Relaxed point defects in Ba2Cs2Zn3P4 (P-3m1)

Each is one defect in a periodic cell, named by the atoms that it adds and removes. Nearby atoms may have rearranged, and its site needn't be the most stable one. Unless it was free, the lattice is the bulk crystal's, which may come from another functional.

Zn in place of one P atom (Ba12Cs12P23Zn19, charge +1), relaxed in r2SCAN:
66
Lattice="0 0 10.1856 12.826 7.4051 0 0 14.8102 0" pbc="T T T"
Ba 8.531 7.307 0.034
Ba 4.296 7.389 0.008
Ba 2.214 11.17 0.038
Ba 0.023 14.81 0.007
Ba 4.29 14.824 0.011
Ba 6.413 18.49 0.023
Ba 8.625 14.773 0.063
P 6.321 6.13 2.248
P 2.078 6.212 2.212
P 4.287 9.817 2.239
P 12.752 9.909 2.219
P 6.485 13.546 2.233
P 2.122 13.677 2.247
P 10.737 20.996 2.227
Zn 1.982 1.231 2.349
P 4.261 2.475 2.283
Zn 4.205 5.067 2.344
Zn 6.265 8.504 2.35
P 8.487 9.746 2.263
P 0.078 9.988 2.268
Zn 0.036 12.532 2.345
Zn 10.809 16.145 2.348
P 8.631 17.212 2.251
Zn 2.264 8.572 2.353
Zn 10.804 8.558 2.351
Zn 8.505 12.191 2.354
Zn 10.583 13.627 2.367
Zn 6.591 15.936 2.358
Cs 2.076 3.742 5.077
Cs 8.529 7.291 5.054
Cs 4.289 7.39 5.081
Cs 6.383 11.088 5.108
Cs 2.216 11.178 5.059
Cs 0.019 14.812 5.077
Cs 4.299 14.832 5.108
Cs 8.58 14.776 5.085
Cs 6.399 18.47 5.112
Cs 10.687 18.552 5.096
Cs 0.076 7.608 5.229
Cs 10.546 10.939 5.228
Zn 0.037 2.275 7.828
Zn 2.351 6.25 7.832
Zn 6.285 6.239 7.827
Zn 4.327 9.72 7.833
Zn 6.568 13.647 7.848
Zn 10.567 13.645 7.845
Zn 2.019 13.657 7.831
Zn 10.851 21.021 7.83
P 4.295 4.936 7.943
P 2.223 8.636 7.934
P 10.736 8.571 7.927
P 4.298 12.345 7.921
P 12.797 12.361 7.925
P 2.139 16.033 7.942
P 10.66 16.022 7.947
Zn 8.568 17.117 7.856
P 8.549 19.722 7.922
P 6.425 8.612 7.956
P 0.032 12.354 7.956
P 8.553 12.375 7.957
P 6.496 15.996 8.027
Ba 0.079 7.571 10.011
Ba 10.581 10.951 10.014
Ba 2.097 3.728 10.184
Ba 6.385 11.073 10.171
Ba 10.707 18.546 10.161

Zn in place of one P atom (Ba12Cs12P23Zn19, charge +3), relaxed in r2SCAN:
66
Lattice="0 0 10.1856 12.826 7.4051 0 0 14.8102 0" pbc="T T T"
Ba 2.211 11.139 0.014
P 6.391 6.117 2.223
P 2.118 6.194 2.211
P 4.321 9.817 2.219
P 12.771 9.891 2.218
P 2.138 13.642 2.225
P 10.734 20.976 2.217
Zn 1.981 1.198 2.346
Zn 4.259 5.069 2.343
P 8.53 9.755 2.272
P 0.067 9.942 2.276
Zn 0.029 12.568 2.347
P 6.593 13.593 2.327
P 8.605 17.138 2.323
P 4.296 17.274 2.277
Zn 2.326 8.534 2.356
Zn 6.282 8.506 2.35
Zn 10.863 8.527 2.358
Zn 8.311 12.091 2.381
Zn 10.388 13.736 2.398
Zn 6.494 16.007 2.401
Zn 10.768 16.362 2.383
Cs 2.008 3.781 5.031
Cs 8.551 7.223 5.018
Cs 2.28 11.192 5.018
Cs 4.3 7.365 5.072
Cs 0.055 14.83 5.084
Cs 6.317 3.663 5.171
Cs 6.412 11.015 5.184
Cs 8.554 14.812 5.212
Cs 4.259 14.902 5.161
Cs 10.777 18.554 5.178
Cs 0.065 7.618 5.257
Cs 10.505 10.93 5.263
Zn 0.056 2.288 7.816
Zn 2.339 6.241 7.82
Zn 6.284 6.235 7.813
Zn 4.294 9.659 7.812
Zn 6.499 13.62 7.844
Zn 2.039 13.663 7.825
Zn 8.567 17.185 7.846
Zn 10.888 21.06 7.793
P 4.287 4.939 7.942
P 2.195 8.618 7.941
P 6.419 8.591 7.932
P 10.75 8.589 7.916
P 12.802 12.35 7.936
P 0.056 12.371 7.929
P 4.295 12.351 7.92
Zn 10.614 13.62 7.87
P 8.55 19.714 7.909
P 8.555 12.4 8.014
P 2.155 16.041 7.962
P 6.482 16.003 8.001
P 10.654 16.01 8.015
Ba 0.1 7.524 10.043
Ba 10.609 10.936 10.016
Ba 6.411 11.01 10.047
Ba 6.365 3.689 10.126
Ba 8.529 14.833 10.119
Ba 10.776 18.554 10.053
Ba 2.108 3.721 10.178
Ba 8.56 7.303 10.183
Ba 4.305 7.372 10.182
Ba 0.033 14.813 10.168
Ba 4.26 14.835 10.165

Zn in place of one P atom (Ba12Cs12P23Zn19, charge -1), relaxed in r2SCAN:
66
Lattice="0 0 10.1856 12.826 7.4051 0 0 14.8102 0" pbc="T T T"
Ba 6.424 3.722 0.028
Ba 2.161 11.098 0.017
P 0 2.463 2.197
P 2.125 6.16 2.184
P 10.716 6.189 2.229
P 2.099 13.59 2.246
P 6.445 13.583 2.23
P 10.691 13.56 2.208
P 8.558 17.228 2.243
Zn 1.962 1.156 2.34
P 4.269 2.47 2.271
Zn 4.238 5.098 2.339
P 6.371 6.181 2.259
Zn 2.26 8.526 2.328
Zn 10.835 8.579 2.33
P 0.005 9.845 2.27
P 4.275 9.828 2.251
P 8.569 9.879 2.26
Zn 8.575 12.496 2.334
Zn 10.551 15.918 2.341
Zn 6.541 15.96 2.349
Zn 12.817 19.897 2.349
Zn 6.268 8.55 2.358
Cs 2.168 3.682 5.133
Cs 4.261 7.393 5.121
Cs 8.559 7.388 5.091
Cs 2.153 11.095 5.093
Cs 6.405 11.116 5.087
Cs 10.644 11.074 5.144
Cs 4.265 14.791 5.087
Cs 8.527 14.814 5.115
Cs 6.418 18.514 5.093
Cs 10.668 18.509 5.082
Cs 12.815 22.191 5.118
Cs 12.821 14.847 5.15
Zn 6.355 6.268 7.832
Zn 4.335 9.761 7.841
Zn 2.027 13.556 7.838
Zn 6.47 13.68 7.844
Zn 10.486 13.697 7.844
Zn 8.475 17.182 7.847
Zn 10.808 20.967 7.841
Zn 0.002 2.233 7.861
P 4.375 5.014 7.94
Zn 2.336 6.275 7.857
P 10.714 8.502 7.932
P 2.258 8.669 7.944
P 4.274 12.33 7.924
Zn 12.824 12.335 7.855
P 8.457 12.428 7.92
P 2.112 15.903 7.924
P 10.554 16.089 7.924
P 8.543 19.741 7.924
P 6.44 8.649 7.959
P 0.006 12.299 7.966
P 6.375 16.06 7.984
Ba 2.204 3.651 10.042
Ba 10.649 11.084 10.04
Ba 12.818 14.866 10.041
Ba 4.299 7.406 10.171
Ba 8.564 7.406 10.176
Ba 6.428 11.115 10.179
Ba 0 14.783 10.159
Ba 4.259 14.811 10.181
Ba 8.538 14.808 10.167
Ba 10.684 18.491 10.178

Zn in place of one P atom (Ba12Cs12P23Zn19, charge +2, atomic moments summing to 0.5 μB), relaxed in r2SCAN:
66
Lattice="0 0 10.1856 12.826 7.4051 0 0 14.8102 0" pbc="T T T"
Ba 8.546 7.306 0.013
Ba 4.303 7.374 0.004
Ba 2.208 11.149 0.019
Ba 4.272 14.83 -0.001
P 6.359 6.122 2.23
P 2.101 6.194 2.214
P 4.31 9.823 2.219
P 12.766 9.901 2.213
P 2.133 13.653 2.232
P 10.738 20.982 2.217
Zn 1.978 1.206 2.342
P 4.276 2.469 2.282
Zn 4.237 5.064 2.346
Zn 6.276 8.506 2.348
Zn 10.843 8.536 2.341
P 8.507 9.751 2.261
P 0.081 9.969 2.267
Zn 0.032 12.543 2.343
P 6.54 13.574 2.291
P 8.612 17.175 2.29
Zn 2.315 8.541 2.351
Zn 8.422 12.152 2.372
Zn 10.47 13.698 2.391
Zn 6.525 15.983 2.39
Zn 10.788 16.254 2.362
Cs 2.018 3.775 5.039
Cs 8.543 7.23 5.017
Cs 2.276 11.198 5.019
Cs 4.294 7.374 5.075
Cs 0.042 14.825 5.08
Cs 4.274 14.885 5.146
Cs 10.51 10.93 5.249
Cs 6.406 11.041 5.153
Cs 8.559 14.804 5.156
Cs 6.341 18.468 5.153
Cs 10.749 18.547 5.15
Cs 0.069 7.632 5.25
Zn 0.049 2.287 7.824
Zn 2.334 6.243 7.83
Zn 6.285 6.238 7.821
Zn 4.305 9.677 7.819
Zn 6.527 13.632 7.846
Zn 2.032 13.659 7.829
Zn 10.876 21.049 7.805
P 4.286 4.942 7.94
P 2.203 8.624 7.946
P 6.422 8.601 7.937
P 10.743 8.583 7.925
P 0.044 12.363 7.935
P 4.301 12.355 7.919
P 12.792 12.355 7.935
Zn 10.591 13.631 7.857
Zn 8.567 17.155 7.851
P 8.548 19.708 7.913
P 8.552 12.384 7.991
P 2.149 16.038 7.956
P 6.483 16.003 8.017
P 10.662 16.016 7.995
Ba 10.594 10.948 10.028
Ba 0.088 7.537 10.05
Ba 6.409 11.036 10.102
Ba 10.752 18.549 10.099
Ba 2.108 3.721 10.178
Ba 6.378 3.684 10.162
Ba 0.033 14.807 10.178
Ba 8.564 14.806 10.174

Zn in place of one P atom (Ba12Cs12P23Zn19, charge -2, atomic moments summing to 0.3 μB), relaxed in r2SCAN:
66
Lattice="0 0 10.1856 12.826 7.4051 0 0 14.8102 0" pbc="T T T"
Ba 6.425 3.723 0.025
Ba 2.162 11.096 0.019
P -0.001 2.457 2.216
P 2.137 6.163 2.209
P 10.713 6.186 2.228
P 6.446 13.581 2.228
P 10.686 13.57 2.221
Zn 1.963 1.153 2.341
Zn 4.247 5.098 2.337
P 6.375 6.186 2.26
Zn 2.262 8.527 2.333
Zn 10.833 8.579 2.334
P 4.275 9.825 2.256
P 0.005 9.861 2.267
P 8.576 9.881 2.266
Zn 8.577 12.494 2.335
P 2.107 13.592 2.258
Zn 10.547 15.925 2.341
Zn 6.542 15.959 2.341
P 8.559 17.23 2.254
P 4.275 17.273 2.265
Zn 12.821 19.901 2.346
Zn 6.275 8.555 2.36
Cs 2.148 3.664 5.123
Cs 6.407 3.704 5.098
Cs 4.249 7.387 5.128
Cs 8.56 7.386 5.091
Cs 2.143 11.09 5.095
Cs 6.403 11.117 5.09
Cs 10.632 11.07 5.149
Cs 4.272 14.798 5.09
Cs 8.528 14.804 5.117
Cs 12.802 14.834 5.131
Cs 10.68 18.508 5.087
Cs 12.81 22.196 5.113
Zn 0.002 2.256 7.845
Zn 2.313 6.264 7.847
Zn 6.352 6.264 7.84
Zn 4.33 9.764 7.843
Zn 2.027 13.555 7.844
Zn 6.465 13.675 7.849
Zn 10.507 13.675 7.844
Zn 8.479 17.183 7.844
Zn 10.802 20.971 7.848
Zn 0.013 4.939 7.852
P 8.539 4.933 7.916
P 4.372 5.017 7.946
P 10.723 8.503 7.931
P 6.437 8.648 7.944
P 4.269 12.328 7.917
P 8.452 12.431 7.925
P 2.108 15.898 7.918
P 10.548 16.083 7.917
P 2.262 8.67 7.95
P 0.002 12.304 7.965
P 6.38 16.059 7.973
Ba 2.191 3.66 10.041
Ba 10.691 11.104 10.046
Ba 12.82 14.855 10.043
Ba 4.292 7.407 10.162
Ba 8.559 7.415 10.174
Ba 6.436 11.101 10.17
Ba 0 14.793 10.157
Ba 4.259 14.806 10.18
Ba 8.543 14.808 10.159
Ba 10.687 18.49 10.173

Zn in place of one Cs atom (Ba12Cs11P24Zn19, charge +1), loosely relaxed in r2SCAN:
66
Lattice="0 0 10.1856 12.826 7.4051 0 0 14.8102 0" pbc="T T T"
Ba 4.278 7.508 0.016
Ba 0.066 14.813 0.015
Ba 8.497 14.814 0.015
Ba 2.132 3.775 0.085
Ba 6.421 3.781 0.094
Ba 8.593 7.423 0.06
Ba 10.736 11.13 0.078
Ba 12.782 14.829 0.066
Ba 10.652 18.535 0.066
P 2.239 13.543 2.176
P 6.315 13.544 2.178
P 0.121 2.397 2.29
P 4.278 2.471 2.265
P 2.175 6.347 2.276
P 6.377 6.352 2.269
P 0.036 9.93 2.287
P 8.521 9.93 2.283
P 4.274 10.02 2.253
Zn 4.273 12.391 2.328
P 10.534 13.568 2.296
P 8.433 17.204 2.293
P 10.841 20.972 2.296
Zn 4.275 5.283 2.399
Zn 10.993 8.506 2.407
Zn 2.203 8.745 2.37
Zn 6.338 8.748 2.366
Zn 0.107 12.401 2.359
Zn 8.438 12.4 2.357
Zn 10.375 15.906 2.412
Zn 2.203 15.96 2.375
Zn 6.344 15.962 2.375
Cs 8.583 7.372 5.08
Cs 4.278 7.454 5.111
Cs 10.714 11.097 5.123
Cs 0.222 14.836 5.099
Cs 8.336 14.837 5.096
Cs 12.787 14.776 5.079
Cs 10.648 18.509 5.115
Cs 2.3 3.573 5.212
Cs 2.073 11.155 5.231
Cs 6.465 11.159 5.227
Cs 6.226 18.369 5.222
Zn 10.814 6.325 7.845
Zn 4.278 9.68 7.802
Zn 2.023 13.75 7.791
Zn 10.582 13.723 7.849
Zn 6.544 13.761 7.788
Zn 2.255 6.247 7.868
Zn 6.3 6.242 7.864
P 2.155 8.612 7.917
P 6.399 8.612 7.914
Zn 12.79 9.77 7.89
P 4.271 12.393 7.927
P 8.579 12.466 7.9
Zn 8.592 17.189 7.897
P 12.797 19.865 7.903
P 2.067 1.317 8.006
P 8.545 4.971 7.963
P 10.693 8.677 8.043
P 12.818 12.375 7.963
P 6.492 16.129 8.005
P 4.273 5.015 8.068
P 10.685 16.083 8.056
Ba 1.996 11.075 9.9
Ba 6.556 11.075 9.892
Ba 4.275 15.032 9.902
